Relaxed structures: amorphous SiO2/HfO2 with an oxide layer of 75% Pa and 25% Ta

Each slab has the added oxide between SiO2 below and HfO2 above. Learned potentials melted, quenched and relaxed it. DFT then relaxed only its middle, for up to 12 steps.

A slab (Hf24O116Pa6Si24Ta2), relaxed in r2SCAN:
172
Lattice="10.5 0 0 0 10.5 0 0 0 30" pbc="T T F"
O 7.371 4.934 5.399
O 4.651 5.591 5.371
O 1.428 1.684 5.647
O 9.384 2.866 5.641
O 2.756 3.813 5.608
O 6.246 7.569 5.586
O 9.777 0.232 5.911
Si 6.162 5.963 5.888
O 4.251 1.66 6.073
Si 10.389 1.69 6.215
Si 8.045 3.649 6.228
Si 3.29 5.213 6.19
O 2.093 6.323 6.202
O 6.211 10.37 6.212
Si 2.782 2.344 6.295
O 6.855 2.518 6.251
O 8.3 8.687 6.359
O 0.492 8.458 6.549
Si 6.706 8.83 6.532
Si 5.757 1.38 6.687
Si 9.676 9.382 6.795
Si 1.117 7.121 7.241
O 6.214 5.723 7.494
O 8.59 4.231 7.668
O 3.717 4.89 7.72
O 10.267 6.33 7.727
O 10.495 1.789 7.847
O 2.528 2.356 7.914
O 6.161 8.542 8.029
O 5.701 1.542 8.299
O 9.468 9.701 8.365
O 0.676 4.146 8.531
Si 9.78 4.975 8.493
Si 5.046 5.304 8.526
O 2.06 7.514 8.512
Si 1.121 2.605 8.688
O 5.241 3.98 9.401
Si 6.662 7.88 9.46
O 4.052 6.248 9.671
O 7.546 0.369 9.773
Si 6.45 1.568 9.763
O 6.467 6.304 9.778
Si 8.753 9.806 9.768
Si 2.75 7.152 9.947
O 9.293 5.311 9.994
O 8.151 8.302 9.983
O 0.95 1.988 10.186
O 7.217 2.859 10.4
O 5.708 8.813 10.364
O 1.456 6.731 10.843
O 9.937 10.192 10.778
O 5.232 1.347 10.871
O 3.357 8.184 11.147
Si 0.435 0.873 11.275
Pa 6.001 4.452 11.281
Si 9.385 5.228 11.587
Si 4.907 8.373 11.644
O 1.744 0.186 11.871
O 10.173 3.934 12.059
O 7.898 5.287 12.259
O 9.948 6.61 12.327
Si 5.276 0.898 12.425
Si 1.07 6.971 12.401
O 9.963 1.515 12.457
O 5.708 7.212 12.458
O 4.787 9.787 12.48
O 5.121 4.081 12.911
O 6.707 1.121 13.064
O 8.037 9.124 13.076
O 1.88 5.785 13.159
O 3.978 1.361 13.291
O 1.187 8.326 13.305
Hf 2.77 9.869 13.324
Si 10.331 2.96 13.385
Pa 7.637 7.231 13.559
O 1.352 2.549 13.753
Hf 8.474 0.54 13.906
O 3.736 8.294 14.19
O 9.046 2.574 14.404
O 10.474 4.542 14.458
Si 1.446 5.251 14.616
O 10.111 10.173 14.667
Hf 2.98 2.288 14.849
O 2.498 0.222 15.086
O 9.022 7.442 15.093
O 6.348 8.236 15.129
O 2.569 4.312 15.294
O 7.129 5.333 15.264
Si 4.723 8.232 15.438
Hf 0.256 8.531 15.429
O 1.195 6.533 15.59
O 7.466 0.175 15.676
O 4.84 2.587 15.934
Pa 8.886 4.219 16.126
O 4.405 6.767 16.141
Pa 5.387 4.631 16.503
O 4.531 9.453 16.467
O 7.178 3.132 16.687
Ta 7.608 8.875 16.717
O 2.416 1.983 16.82
O 1.78 8.717 16.832
O 10.469 3.352 16.972
O 9.496 8.964 17.079
Hf 2.909 0.027 17.249
Hf 6.209 1.212 17.164
Hf 2.62 6.815 17.227
O 6.96 7.246 17.496
O 3.605 4.693 17.58
Hf 1.765 3.649 17.82
O 6.904 9.884 18.008
O 8.82 5.239 18.099
O 1.329 5.645 18.223
O 4.521 0.786 18.29
O 6.013 5.023 18.55
O 1.683 0.177 18.853
O 9.222 0.9 18.922
O 6.801 1.842 18.877
O 3.118 7.437 18.974
Ta 7.708 6.36 19.079
Pa 10.108 9.642 19.3
O 8.632 7.887 19.506
O 1.522 3.038 19.608
O 4.242 2.874 20.18
O 0.753 8.317 20.172
Hf 5.361 1.282 20.329
Pa 1.838 6.418 20.362
Hf 1.993 1.365 20.527
Hf 8.351 1.837 20.543
Hf 5.423 4.462 20.469
O 7.083 5.724 20.772
O 6.858 3.051 20.949
O 3.662 0.334 20.973
O 7.205 0.351 20.984
O 0.167 0.569 21
O 3.732 5.446 20.986
O 0.257 5.471 20.995
O 1.914 1.606 22.647
O 5.408 1.605 22.641
O 8.917 1.608 22.639
O 1.914 6.855 22.644
O 5.412 6.856 22.644
O 8.915 6.859 22.641
O 1.912 4.333 22.837
O 5.409 4.334 22.833
O 8.911 4.336 22.834
O 1.915 9.581 22.835
O 5.41 9.584 22.839
O 8.914 9.588 22.835
Hf 0.165 0.204 23.128
Hf 3.662 0.202 23.133
Hf 7.162 0.201 23.126
Hf 0.161 5.452 23.127
Hf 3.661 5.453 23.128
Hf 7.161 5.453 23.127
Hf 1.912 2.868 24.229
Hf 5.41 2.867 24.222
Hf 8.912 2.866 24.222
Hf 1.912 8.117 24.227
Hf 5.412 8.117 24.227
Hf 8.913 8.12 24.224
O 0.162 1.578 24.599
O 3.663 1.579 24.601
O 7.163 1.578 24.592
O 7.159 4.017 24.648
O 0.163 6.83 24.595
O 3.662 6.828 24.599
O 7.163 6.828 24.596
O 0.16 4.019 24.652
O 3.662 4.02 24.655
O 0.163 9.271 24.653
O 3.661 9.269 24.659
O 7.162 9.269 24.652

A slab (Hf24O116Pa6Si24Ta2), relaxed in r2SCAN:
172
Lattice="10.5 0 0 0 10.5 0 0 0 30" pbc="T T F"
O 0.847 8.879 5.217
O 0.932 1.259 5.433
O 0.265 6.257 5.544
O 2.784 7.264 5.56
Si 1.23 7.497 5.988
O 1.045 3.868 6.138
Si 0.783 10.255 6.069
O 8.918 4.305 6.207
O 5.348 8.243 6.17
O 4.71 5.647 6.297
Si 4.135 7.156 6.417
Si 10.377 4.962 6.451
Si 1.398 2.364 6.562
O 9.794 10.191 6.665
O 8.168 1.87 6.788
O 2.973 2.084 6.864
O 4.761 0.127 6.954
O 6.418 3.913 6.985
O 2.071 10.156 7.087
Si 7.937 3.423 7.161
Si 5.804 9.42 7.238
O 7.31 9.97 7.17
Si 8.584 0.428 7.412
Si 3.33 0.616 7.493
Si 5.347 4.935 7.613
O 1.03 7.616 7.617
O 0.608 2.029 7.943
O 10.328 5.417 8.013
O 3.703 7.353 7.975
O 4.253 4.157 8.522
O 5.888 6.121 8.635
O 8.192 3.64 8.735
O 5.713 8.797 8.742
Si 0.256 6.779 8.782
O 9.165 0.664 8.934
Si 4.938 7.411 9.032
O 3.46 0.611 9.101
Si 10.484 1.472 9.329
O 9.573 7.791 9.29
Si 3.98 3.642 10.045
O 1.062 0.59 10.117
O 1.086 6.332 10.075
O 2.643 2.734 10.218
Si 8.81 3.674 10.23
O 10.032 2.641 10.334
Si 2.585 1.104 10.355
O 5.234 2.698 10.478
O 4.817 7.401 10.649
O 7.478 7.256 10.671
O 9.435 5.04 10.831
Si 8.898 8.009 10.757
O 3.755 4.88 11.073
O 7.616 3.314 11.298
O 8.549 9.511 11.273
Si 0.186 5.949 11.409
Si 6.151 7.297 11.614
O 6.669 0.821 11.722
Si 6.28 2.389 11.669
O 3.038 0.548 11.784
O 9.943 7.333 11.831
O 1.386 5.372 12.315
Si 7.365 9.97 12.303
Si 2.992 5.211 12.454
O 6.218 5.942 12.466
O 6.295 8.723 12.468
O 5.756 2.968 13.079
O 3.554 6.524 13.244
Hf 2.194 0.184 13.533
O 3.078 4.002 13.531
O 9.785 5.099 13.492
Pa 7.74 4.715 13.557
O 0.31 10.449 13.65
O 0.533 2.582 13.778
O 7.98 10.245 13.793
O 8.413 2.732 13.932
O 8.033 6.978 14.153
O 2.682 8.912 14.272
Hf 9.5 1.177 14.55
O 3.097 1.416 14.812
Pa 4.585 3.505 14.971
Pa 0.523 4.158 14.968
O 6.287 4.678 15.01
Ta 3.25 7.274 14.978
O 1.639 6.004 15.284
Pa 7.831 8.396 15.437
O 4.923 8.072 15.718
O 4.012 5.624 15.943
O 8.992 4.635 15.988
O 9.339 9.583 16.116
O 0.339 1.751 16.18
O 2.69 3.565 16.336
O 8.412 1.398 16.365
O 5.346 2.214 16.464
O 6.393 9.822 16.663
Pa 2.481 1.401 16.925
O 7.844 6.842 16.939
O 2.539 7.552 16.917
O 3.84 10.25 16.934
Si 4.941 9.107 16.987
Si 8.112 5.244 17.223
O 1.284 10.082 17.183
Ta 2.52 5.589 17.316
Hf 6.838 1.157 17.394
O 0.864 4.676 17.542
O 6.774 4.391 17.603
Hf 9.905 0.41 17.7
O 4.957 8.579 18.509
O 3.857 4.956 18.585
Hf 1.634 8.647 18.561
O 8.115 10.419 18.649
O 3.821 2.11 18.669
O 9.003 5.152 18.651
O 1.183 1.847 18.755
O 9.216 2.106 18.877
O 10.221 8.976 18.883
Hf 5.494 3.734 19.02
O 2.026 6.584 19.136
O 6.474 1.987 19.228
Hf 0.021 3.633 19.165
O 2.316 10.024 19.716
O 7.115 7.558 20.206
O 1.602 3.975 20.345
O 6.532 4.686 20.314
Hf 8.689 8.918 20.331
Pa 2.852 1.524 20.369
Hf 5.453 8.763 20.417
Hf 8.04 1.407 20.454
Hf 3.069 5.401 20.496
Hf 8.212 5.63 20.526
O 6.977 10.168 20.767
O 4.188 3.621 20.869
O 9.369 3.82 20.89
O 4.415 0.175 20.97
O 9.574 0.184 20.983
O 4.332 7.095 20.957
O 9.563 7.152 20.971
O 3.067 1.895 22.6
O 8.314 1.893 22.596
O 3.062 5.387 22.602
O 8.312 5.387 22.604
O 3.066 8.886 22.603
O 8.314 8.884 22.602
O 0.34 1.89 22.797
O 5.591 1.888 22.792
O 0.338 5.389 22.805
O 5.589 5.387 22.799
O 0.34 8.886 22.8
O 5.59 8.887 22.797
Hf 4.478 0.139 23.086
Hf 9.728 0.138 23.084
Hf 4.474 3.637 23.085
Hf 9.725 3.638 23.089
Hf 4.475 7.136 23.086
Hf 9.725 7.138 23.092
Hf 1.812 1.889 24.184
Hf 7.062 1.889 24.181
Hf 1.811 5.387 24.189
Hf 7.06 5.386 24.187
Hf 1.811 8.886 24.187
Hf 7.06 8.886 24.185
O 0.665 0.139 24.61
O 3.105 0.14 24.556
O 5.915 0.14 24.61
O 8.354 0.141 24.551
O 0.662 3.636 24.616
O 3.103 3.637 24.558
O 5.912 3.637 24.61
O 8.354 3.637 24.561
O 0.662 7.14 24.62
O 3.102 7.137 24.557
O 5.912 7.138 24.613
O 8.352 7.138 24.562
